Relaxed structures from a DFT study of randomly placed Cu atoms on Ir sites in Ir (Fm-3m); 2.9 per 100 lattice sites

They can include metastable forms, forms that only their symmetry keeps from distorting, and reference structures, such as a clean host or a free molecule. Many lattices were held, and may come from another functional. Learned potentials proposed many of the starting structures, and made any amorphous part.

A periodic cell (6 Cu and 202 Ir atoms), relaxed in PBEsol with the lattice free:
208
Lattice="3.8328 -9.572 9.5732 3.8276 -7.6587 -11.4867 13.4002 5.7407 0.0033" pbc="T T T"
Ir 5.74 -7.675 -9.583
Ir 7.648 -5.771 -9.573
Ir 11.493 -5.75 -9.586
Ir 9.569 -3.837 -9.57
Ir 13.396 -3.839 -9.572
Ir 17.244 -3.837 -9.57
Ir 15.314 -1.93 -9.567
Ir 5.745 -9.574 -7.66
Ir 9.566 -9.576 -7.662
Ir 3.833 -7.653 -7.652
Ir 7.663 -7.663 -7.673
Ir 11.485 -7.657 -7.664
Ir 5.749 -5.749 -7.665
Ir 9.575 -5.748 -7.664
Ir 13.406 -5.743 -7.66
Ir 17.23 -5.749 -7.656
Ir 7.658 -3.831 -7.655
Ir 11.487 -3.829 -7.656
Ir 15.322 -3.834 -7.661
Ir 13.402 -1.922 -7.652
Ir 15.309 -0.003 -7.645
Ir 5.74 -11.49 -5.75
Ir 7.662 -9.571 -5.758
Ir 13.395 -7.658 -5.75
Ir 15.314 -5.746 -5.751
Ir 15.319 -1.922 -5.751
Ir 9.569 -11.486 -5.748
Ir 11.482 -9.57 -5.747
Ir 5.742 -7.66 -5.749
Ir 9.57 -7.657 -5.746
Ir 17.231 -7.663 -5.744
Ir 3.827 -5.739 -5.736
Ir 7.655 -5.747 -5.745
Ir 11.489 -5.744 -5.746
Ir 1.914 -3.832 -5.738
Ir 5.734 -3.829 -5.736
Ir 9.574 -3.83 -5.741
Ir 13.402 -3.828 -5.744
Ir 17.234 -3.83 -5.746
Ir 7.652 -1.921 -5.743
Ir 11.49 -1.916 -5.74
Ir 13.404 -0.003 -5.738
Ir 9.575 -13.407 -3.828
Ir 7.643 -11.479 -3.838
Ir 11.489 -11.493 -3.827
Ir 15.314 -11.496 -3.832
Ir 5.741 -9.571 -3.83
Ir 9.578 -9.581 -3.831
Ir 13.392 -9.577 -3.833
Ir 17.229 -9.581 -3.823
Ir 7.658 -7.658 -3.832
Ir 11.487 -7.659 -3.824
Ir 15.314 -7.662 -3.829
Ir 19.147 -7.671 -3.823
Ir 3.83 -7.647 -3.82
Ir 5.731 -5.738 -3.831
Ir 9.591 -5.736 -3.834
Ir 13.403 -5.739 -3.828
Ir 17.229 -5.745 -3.827
Ir 3.811 -3.829 -3.808
Ir 7.654 -3.836 -3.832
Ir 11.489 -3.816 -3.819
Ir 15.325 -3.815 -3.833
Ir 5.733 -1.923 -3.822
Ir 9.565 -1.913 -3.822
Ir 13.41 -1.911 -3.828
Ir 7.64 -0.005 -3.82
Ir 11.493 -0.004 -3.825
Cu 15.315 -0.011 -3.833
Ir 13.401 1.908 -3.827
Ir 9.585 -15.323 -1.916
Ir 7.668 -13.406 -1.914
Ir 11.492 -13.42 -1.913
Ir 15.31 -13.413 -1.913
Ir 5.752 -11.5 -1.912
Ir 9.572 -11.491 -1.913
Ir 13.398 -11.495 -1.913
Ir 17.224 -11.507 -1.91
Ir 7.661 -9.574 -1.913
Ir 11.486 -9.572 -1.909
Ir 15.314 -9.575 -1.914
Ir 19.143 -9.58 -1.909
Ir 5.747 -7.656 -1.916
Ir 9.565 -7.65 -1.914
Ir 13.4 -7.659 -1.911
Ir 17.231 -7.665 -1.91
Ir 3.833 -5.726 -1.909
Ir 7.652 -5.74 -1.915
Ir 11.487 -5.746 -1.911
Ir 15.318 -5.744 -1.914
Ir 1.922 -3.826 -1.917
Ir 5.736 -3.818 -1.911
Ir 9.572 -3.829 -1.914
Ir 13.398 -3.82 -1.912
Ir 17.234 -3.83 -1.909
Cu 3.833 -1.883 -1.872
Ir 7.643 -1.898 -1.907
Ir 11.494 -1.902 -1.908
Ir 15.317 -1.91 -1.911
Ir 5.747 0.009 -1.903
Ir 9.57 0.002 -1.91
Ir 13.41 0.005 -1.913
Ir 11.471 1.912 -1.902
Ir 13.416 3.818 -1.904
Ir 7.667 -15.323 0
Ir 9.575 -13.407 0.003
Ir 7.661 -11.487 0.002
Ir 11.488 -11.491 0.001
Ir 15.318 -11.494 0.001
Ir 5.745 -9.579 0.007
Ir 9.574 -9.573 0.003
Ir 13.415 -9.583 0.011
Ir 17.232 -9.579 0.006
Ir 3.837 -7.656 -0.002
Ir 7.661 -7.663 0
Ir 11.488 -7.659 0.004
Ir 15.315 -7.659 0.001
Ir 19.15 -7.671 0.009
Ir 5.742 -5.735 0.002
Ir 9.57 -5.736 0.003
Ir 13.403 -5.741 0.002
Ir 17.233 -5.748 0.002
Ir 3.831 -3.818 0
Ir 7.656 -3.826 -0.001
Ir 11.486 -3.825 0.003
Ir 15.318 -3.827 -0.001
Ir 1.899 -1.919 -0.009
Ir 5.761 -1.914 0
Ir 9.57 -1.909 0.002
Ir 13.405 -1.915 0.002
Cu 3.83 -0.051 -0.001
Ir 0.017 0 0.002
Ir 7.646 0.005 -0.001
Ir 11.491 0.009 0.003
Ir 15.314 0.004 -0.008
Ir 5.736 1.901 -0.007
Ir 9.571 1.916 0.003
Ir 13.401 1.914 0.003
Ir 11.489 3.826 0.003
Ir 7.662 -13.405 1.921
Ir 5.747 -11.493 1.922
Ir 9.57 -11.488 1.92
Ir 13.392 -11.489 1.926
Ir 7.659 -9.575 1.919
Ir 11.486 -9.57 1.917
Ir 15.318 -9.583 1.914
Ir 5.753 -7.657 1.924
Ir 9.567 -7.651 1.919
Ir 13.403 -7.658 1.92
Ir 17.223 -7.662 1.927
Ir 3.83 -5.723 1.907
Ir 7.648 -5.746 1.913
Ir 11.49 -5.745 1.917
Ir 15.325 -5.74 1.919
Ir 1.909 -3.822 1.909
Ir 5.744 -3.814 1.913
Ir 9.574 -3.831 1.918
Ir 13.405 -3.828 1.917
Ir 17.228 -3.821 1.917
Cu 3.829 -1.891 1.874
Ir 7.646 -1.909 1.911
Ir 11.494 -1.901 1.923
Ir 15.315 -1.912 1.918
Ir 5.749 -0.002 1.907
Ir 9.583 0.004 1.908
Ir 13.405 0.006 1.918
Cu 11.489 1.919 1.921
Ir 7.661 -11.49 3.849
Ir 5.743 -9.573 3.835
Ir 9.573 -9.572 3.839
Ir 13.399 -9.575 3.844
Ir 7.663 -7.662 3.842
Ir 11.489 -7.66 3.844
Ir 15.315 -7.664 3.835
Ir 3.832 -7.65 3.825
Ir 5.741 -5.736 3.829
Ir 9.576 -5.742 3.833
Ir 13.404 -5.745 3.832
Ir 17.236 -5.748 3.835
Ir 3.825 -3.826 3.822
Ir 7.658 -3.832 3.832
Ir 11.49 -3.831 3.834
Ir 15.324 -3.832 3.84
Ir 9.566 -1.914 3.824
Ir 13.404 -1.917 3.834
Ir 11.486 -0.003 3.834
Ir 15.314 -0.001 3.833
Ir 5.75 -11.5 5.748
Ir 5.747 -7.662 5.75
Ir 11.489 -5.75 5.749
Ir 3.831 -5.742 5.743
Ir 7.658 -5.749 5.747
Ir 9.574 -3.835 5.743
Ir 13.411 -3.843 5.745
Ir 11.486 -1.917 5.744
Ir 15.316 -1.92 5.749
Ir 7.665 -9.577 5.759
Ir 9.577 -7.66 5.751
Ir 13.404 -7.658 5.752
Ir 15.327 -5.747 5.758
Ir 17.24 -3.835 5.75
Ir 5.745 -9.574 7.66
Ir 3.83 -7.663 7.654
Ir 7.672 -7.679 7.662
Cu 11.491 -7.658 7.662
Ir 9.574 -5.751 7.658
Ir 13.399 -5.746 7.663
Ir 15.316 -3.837 7.667

A periodic cell (6 Cu and 202 Ir atoms), relaxed in PBEsol with the lattice free:
208
Lattice="3.8281 -7.659 -11.4883 -11.4878 3.8273 -7.6586 7.6613 11.4904 -3.8291" pbc="T T T"
Ir -1.908 3.829 -21.065
Ir 0.004 5.741 -21.061
Ir -1.909 1.916 -19.151
Ir 1.916 5.739 -19.153
Ir -5.741 -1.92 -19.15
Ir -3.826 -0.003 -19.146
Ir -3.829 3.831 -19.145
Ir -0.001 3.827 -19.15
Ir -1.915 5.745 -19.149
Ir 0.002 7.662 -19.142
Ir -5.743 -3.833 -17.234
Ir -7.662 -1.917 -17.233
Ir -3.831 -1.919 -17.227
Ir -5.742 0.001 -17.232
Ir -1.902 -0.011 -17.235
Ir -3.819 1.913 -17.236
Ir -0.001 1.916 -17.239
Ir 3.829 1.912 -17.237
Ir -1.911 3.84 -17.225
Ir 1.915 3.827 -17.235
Ir 5.743 3.83 -17.232
Ir -3.83 5.736 -17.225
Ir 0.006 5.746 -17.237
Ir 3.833 5.747 -17.232
Ir -1.91 7.659 -17.225
Ir 1.915 7.667 -17.22
Ir 0.002 9.573 -17.225
Ir -3.83 -3.827 -15.31
Ir -0.009 -3.831 -15.31
Ir -5.744 -1.914 -15.315
Ir -1.92 -1.918 -15.317
Ir 1.91 -1.92 -15.319
Ir -7.654 -0.001 -15.316
Ir -3.821 0.002 -15.311
Ir -0.003 0.002 -15.315
Ir 3.827 -0.003 -15.319
Ir -5.74 1.904 -15.307
Ir -1.913 1.92 -15.309
Ir 1.914 1.916 -15.32
Ir 5.742 1.914 -15.316
Ir -3.83 3.823 -15.318
Ir 0.002 3.828 -15.318
Ir 3.83 3.831 -15.319
Ir 7.667 3.82 -15.316
Ir 1.918 5.74 -15.323
Ir 5.751 5.746 -15.324
Ir -1.901 5.758 -15.308
Ir -3.827 7.659 -15.313
Ir 0.01 7.661 -15.309
Ir 3.829 7.669 -15.319
Ir -1.906 9.575 -15.299
Ir 1.922 9.578 -15.298
Ir 0.002 -5.747 -13.408
Ir -1.92 -3.829 -13.402
Ir 1.916 -3.829 -13.404
Ir -3.836 -1.909 -13.39
Ir -0.001 -1.917 -13.403
Ir 3.828 -1.919 -13.408
Ir -9.569 -0.001 -13.399
Ir -5.748 0.003 -13.396
Ir -1.914 -0.011 -13.404
Ir 1.909 0.002 -13.401
Ir 5.743 0.003 -13.399
Ir -7.659 1.919 -13.402
Ir -3.818 1.92 -13.402
Ir -0.008 1.916 -13.394
Ir 3.827 1.918 -13.402
Ir 7.657 1.917 -13.402
Ir -5.742 3.826 -13.403
Ir -1.909 3.84 -13.4
Ir 1.917 3.842 -13.402
Ir 5.742 3.833 -13.401
Ir 9.576 3.832 -13.405
Ir -3.827 5.746 -13.4
Ir 3.829 5.749 -13.404
Ir 7.66 5.745 -13.4
Ir 0.007 5.751 -13.403
Ir -5.737 7.652 -13.393
Ir -1.901 7.66 -13.382
Cu 1.918 7.658 -13.402
Ir 5.731 7.659 -13.403
Ir -3.818 9.575 -13.399
Ir 0 9.568 -13.389
Ir -1.9 11.481 -13.402
Ir 1.906 -5.736 -11.49
Ir -0.007 -3.82 -11.478
Ir 3.837 -3.838 -11.492
Ir -1.923 -1.914 -11.485
Ir 1.912 -1.916 -11.488
Ir 5.746 -1.914 -11.488
Ir -7.644 -0.002 -11.481
Cu -3.829 0.003 -11.492
Ir -0.014 0.002 -11.487
Ir 3.829 -0.007 -11.494
Ir -9.567 1.914 -11.482
Ir -5.733 1.907 -11.47
Ir -1.921 1.913 -11.482
Ir 1.912 1.915 -11.483
Ir 5.738 1.916 -11.48
Ir -7.648 3.832 -11.488
Ir -3.827 3.818 -11.485
Ir -0.002 3.832 -11.486
Ir 3.826 3.839 -11.489
Ir 7.666 3.83 -11.478
Ir -5.737 5.742 -11.486
Ir 1.901 5.746 -11.486
Ir 5.746 5.743 -11.488
Ir 9.574 5.746 -11.486
Ir -1.91 5.757 -11.488
Ir -3.831 7.658 -11.488
Ir 0.018 7.66 -11.494
Ir 3.825 7.664 -11.493
Ir 7.65 7.669 -11.487
Ir -5.726 9.577 -11.487
Cu -1.912 9.552 -11.463
Ir 1.899 9.588 -11.492
Ir -3.821 11.493 -11.5
Ir 0.004 11.484 -11.493
Ir -1.897 13.388 -11.486
Ir 1.923 -3.831 -9.565
Ir -3.841 -1.912 -9.58
Ir -0.002 -1.913 -9.569
Ir 3.829 -1.913 -9.573
Ir -5.742 -0.007 -9.573
Ir -1.929 -0.008 -9.575
Ir 1.914 -0.004 -9.572
Ir 5.744 0 -9.574
Ir -7.645 1.919 -9.571
Ir -3.832 1.906 -9.566
Ir -0.014 1.909 -9.557
Ir 3.82 1.921 -9.57
Ir -9.572 3.829 -9.578
Ir -5.733 3.83 -9.569
Ir -1.918 3.844 -9.57
Ir 1.912 3.839 -9.573
Ir 5.743 3.83 -9.574
Ir -7.66 5.739 -9.576
Ir -3.818 5.744 -9.572
Ir -0.007 5.744 -9.567
Ir 3.836 5.75 -9.574
Ir 7.662 5.746 -9.57
Ir -5.726 7.657 -9.573
Cu -1.909 7.691 -9.607
Ir 1.905 7.667 -9.588
Ir 5.742 7.663 -9.576
Ir -3.833 9.574 -9.573
Ir 0.005 9.576 -9.571
Ir 3.831 9.582 -9.577
Ir -1.903 11.47 -9.585
Ir 1.911 11.485 -9.582
Ir -0.002 13.41 -9.565
Ir -1.921 -1.91 -7.661
Ir 1.915 -1.913 -7.66
Ir -3.827 -0.004 -7.67
Ir -0.006 0.005 -7.659
Ir 3.829 -0.001 -7.658
Cu -5.748 1.905 -7.657
Ir -1.927 1.917 -7.658
Ir 1.914 1.92 -7.662
Ir 5.742 1.915 -7.66
Ir -7.658 3.822 -7.659
Ir -3.833 3.822 -7.661
Ir -0.002 3.825 -7.655
Ir -5.75 5.732 -7.666
Ir -1.921 5.743 -7.663
Ir 1.912 5.742 -7.662
Ir 5.752 5.746 -7.654
Ir -0.016 7.647 -7.666
Ir -3.826 7.656 -7.662
Ir 3.829 7.658 -7.66
Ir 7.652 7.662 -7.664
Ir -1.914 9.579 -7.671
Ir 1.907 9.574 -7.666
Ir 5.746 9.578 -7.657
Ir 0.003 11.487 -7.664
Ir 3.838 11.491 -7.66
Ir 3.835 3.829 -7.649
Ir -3.826 5.727 -5.754
Ir 1.906 7.663 -5.757
Ir 3.825 9.577 -5.753
Ir 0.008 -1.902 -5.738
Ir -1.916 -0.002 -5.746
Ir 1.908 -0.003 -5.745
Ir -3.825 1.907 -5.746
Cu 0.002 1.914 -5.746
Ir 3.812 1.914 -5.747
Ir -5.744 3.826 -5.749
Ir -1.914 3.832 -5.749
Ir 1.909 3.831 -5.743
Ir 0.001 5.733 -5.746
Ir 3.827 5.742 -5.745
Ir -1.922 7.656 -5.749
Ir 5.741 7.652 -5.742
Ir 7.671 9.569 -5.748
Ir 5.745 11.49 -5.747
Ir -5.741 1.905 -3.851
Ir -0.003 0.003 -3.831
Ir -1.917 1.921 -3.847
Ir 1.923 1.91 -3.83
Ir 0.001 3.828 -3.829
Ir 3.831 3.835 -3.831
Ir 1.918 5.741 -3.828
Ir 3.823 7.662 -3.837
Ir 5.75 9.57 -3.831
Ir -0.008 1.914 -1.938
Ir 1.917 3.829 -1.918
Ir 3.832 5.747 -1.917
Ir 0.002 -0.001 -0.005

A periodic cell (6 Cu and 202 Ir atoms), relaxed in PBEsol with the lattice free:
208
Lattice="0.0034 11.4881 -7.6563 0.0006 -7.658 -11.4831 -15.3214 -0.0029 0.0026" pbc="T T T"
Ir -3.824 3.828 -19.132
Ir -0.001 3.83 -19.135
Ir -15.315 1.913 -17.222
Ir -11.489 1.906 -17.223
Ir -7.656 1.926 -17.223
Ir -3.83 1.923 -17.223
Ir -13.413 3.825 -17.226
Ir -9.574 3.822 -17.228
Ir -5.735 3.824 -17.224
Cu -1.911 3.83 -17.224
Ir -11.489 -0.005 -15.309
Ir -7.661 -0.006 -15.302
Ir -3.827 -0.002 -15.311
Ir 0.004 0.001 -15.313
Ir -13.405 1.914 -15.31
Ir -9.571 1.918 -15.308
Ir -5.743 1.919 -15.307
Ir -1.912 1.918 -15.315
Ir -11.476 3.836 -15.308
Ir -7.657 3.832 -15.306
Ir -3.839 3.839 -15.308
Ir -0.001 3.846 -15.317
Ir -13.393 5.747 -15.306
Ir -1.92 5.749 -15.312
Ir -9.565 5.759 -15.296
Ir -5.754 5.76 -15.308
Ir -13.407 -3.828 -13.396
Ir -9.575 -3.837 -13.402
Ir -5.742 -3.84 -13.398
Ir -1.913 -3.833 -13.392
Ir -15.312 -1.915 -13.382
Ir -11.477 -1.917 -13.396
Ir -7.664 -1.922 -13.391
Ir -3.843 -1.915 -13.384
Ir -13.405 -0.001 -13.401
Ir -9.578 0.001 -13.397
Ir -5.738 -0.001 -13.398
Ir -1.913 0.007 -13.403
Ir -11.489 1.912 -13.402
Ir -7.661 1.921 -13.402
Ir -3.827 1.918 -13.405
Ir 0.003 1.917 -13.407
Ir -13.407 3.825 -13.4
Ir -9.572 3.822 -13.393
Ir -5.741 3.824 -13.393
Ir -1.912 3.831 -13.41
Ir -15.316 5.743 -13.397
Ir -11.477 5.746 -13.395
Ir -3.832 5.748 -13.398
Ir -7.659 5.752 -13.407
Ir -1.914 7.654 -13.4
Ir -7.656 -7.655 -11.48
Ir -13.405 -5.743 -11.479
Ir -9.568 -5.737 -11.469
Ir -5.745 -5.737 -11.472
Ir -1.919 -5.742 -11.478
Ir -11.485 -3.829 -11.483
Ir -7.661 -3.832 -11.474
Ir -3.833 -3.834 -11.481
Ir 0.001 -3.835 -11.48
Ir -13.397 -1.915 -11.481
Ir -9.569 -1.919 -11.466
Ir -5.758 -1.918 -11.476
Ir -1.91 -1.907 -11.497
Ir -15.313 0.008 -11.478
Ir -11.489 0.008 -11.475
Ir -7.659 0.007 -11.483
Ir -3.835 0.008 -11.483
Ir -13.403 1.914 -11.479
Ir -9.571 1.92 -11.476
Ir -5.746 1.912 -11.477
Ir -1.915 1.916 -11.484
Ir -11.498 3.821 -11.494
Ir -7.656 3.832 -11.493
Ir -3.825 3.833 -11.484
Ir 0.003 3.832 -11.488
Ir -13.377 5.742 -11.489
Cu -9.572 5.744 -11.486
Ir -5.768 5.753 -11.48
Ir -1.913 5.753 -11.478
Ir -15.311 7.649 -11.482
Ir -11.485 7.651 -11.479
Ir -7.66 7.663 -11.483
Ir -3.832 7.656 -11.482
Cu -7.66 -5.753 -9.563
Ir -15.315 -5.745 -9.561
Ir -11.478 -5.744 -9.565
Ir -3.85 -5.741 -9.559
Ir -13.402 -3.834 -9.568
Ir -9.558 -3.835 -9.555
Ir -5.756 -3.833 -9.561
Ir -1.919 -3.84 -9.57
Ir -11.485 -1.927 -9.564
Ir -7.654 -1.928 -9.573
Ir -3.835 -1.92 -9.572
Ir -0.002 -1.917 -9.57
Ir -13.396 -0.013 -9.566
Ir -9.566 -0.006 -9.567
Ir -5.75 -0.008 -9.567
Ir -1.926 -0.01 -9.572
Ir -11.491 1.918 -9.565
Ir -7.658 1.916 -9.569
Ir -3.828 1.913 -9.57
Ir 0.002 1.912 -9.568
Ir -13.399 3.827 -9.563
Ir -9.576 3.825 -9.57
Ir -5.745 3.834 -9.575
Ir -1.913 3.83 -9.569
Ir -15.31 5.737 -9.564
Ir -11.486 5.737 -9.556
Ir -7.669 5.741 -9.569
Ir -3.831 5.741 -9.567
Ir -13.399 7.655 -9.564
Ir -9.574 7.658 -9.565
Ir -5.743 7.663 -9.568
Ir -1.912 7.662 -9.566
Ir -11.474 9.564 -9.575
Ir -7.66 9.575 -9.568
Ir -3.838 9.576 -9.575
Ir 0.003 9.57 -9.581
Ir -7.662 -3.832 -7.666
Ir -3.838 -3.826 -7.655
Ir 0 -3.828 -7.659
Cu -9.56 -1.918 -7.656
Cu -5.759 -1.915 -7.654
Ir -1.926 -1.917 -7.653
Ir -11.486 -0.006 -7.653
Ir -7.657 -0.003 -7.656
Ir -3.833 -0.005 -7.654
Ir 0 -0.004 -7.655
Ir -13.398 1.908 -7.655
Ir -9.568 1.902 -7.658
Ir -5.752 1.895 -7.659
Ir -1.919 1.908 -7.659
Ir -15.317 3.808 -7.652
Ir -11.481 3.815 -7.657
Ir -7.661 3.824 -7.657
Ir -3.838 3.816 -7.656
Ir -9.572 5.743 -7.667
Ir -5.752 5.744 -7.657
Ir -1.91 5.746 -7.651
Ir -15.316 7.662 -7.656
Ir -11.484 7.657 -7.658
Ir -7.664 7.661 -7.66
Ir -3.829 7.662 -7.656
Ir -13.404 9.564 -7.659
Ir -9.572 9.567 -7.658
Ir -5.742 9.573 -7.656
Ir -1.912 9.571 -7.658
Ir -11.481 -3.827 -7.65
Ir -13.389 -1.916 -7.65
Ir -13.395 5.74 -7.65
Ir -15.299 5.741 -5.752
Ir -3.835 5.744 -5.752
Ir -13.399 -3.832 -5.74
Ir -9.568 -3.826 -5.744
Ir -5.758 -3.829 -5.746
Ir -11.483 -1.919 -5.744
Ir -7.663 -1.924 -5.746
Ir -3.836 -1.915 -5.747
Ir 0.002 -1.915 -5.745
Ir -13.401 0.003 -5.738
Ir -9.573 0.003 -5.747
Ir -5.755 0.006 -5.744
Ir -1.909 0.01 -5.74
Ir -15.318 1.915 -5.731
Ir -11.491 1.922 -5.737
Ir -7.663 1.912 -5.74
Ir -3.828 1.914 -5.739
Ir -13.4 3.826 -5.739
Ir -9.577 3.833 -5.745
Ir -5.747 3.828 -5.742
Ir -1.912 3.828 -5.742
Cu -11.487 5.748 -5.749
Ir -7.667 5.751 -5.744
Ir -13.4 7.667 -5.739
Ir -9.572 7.666 -5.734
Ir -5.744 7.663 -5.739
Ir -1.918 7.677 -5.742
Ir -13.4 -1.921 -3.832
Ir -9.571 -1.927 -3.844
Ir -5.752 -1.917 -3.845
Ir -1.919 -1.922 -3.839
Ir -15.316 -0.012 -3.822
Ir -11.496 -0.01 -3.813
Ir -7.654 -0.01 -3.829
Ir -3.835 -0.009 -3.829
Ir -13.395 1.914 -3.818
Ir -9.573 1.908 -3.828
Ir -5.747 1.908 -3.829
Ir -1.923 1.909 -3.816
Ir -15.314 3.83 -3.823
Ir -11.49 3.832 -3.828
Ir -7.664 3.829 -3.825
Ir -3.829 3.834 -3.83
Ir -13.4 5.742 -3.831
Ir -9.58 5.743 -3.832
Ir -5.748 5.742 -3.828
Ir -1.909 5.739 -3.824
Ir -13.414 -0.003 -1.906
Ir -9.572 0.004 -1.902
Ir -5.741 0.008 -1.899
Ir -1.915 -0.003 -1.9
Ir -15.319 1.91 -1.91
Ir -11.49 1.918 -1.912
Ir -7.662 1.915 -1.903
Ir -3.83 1.913 -1.909
Ir -11.493 0.002 -0.004
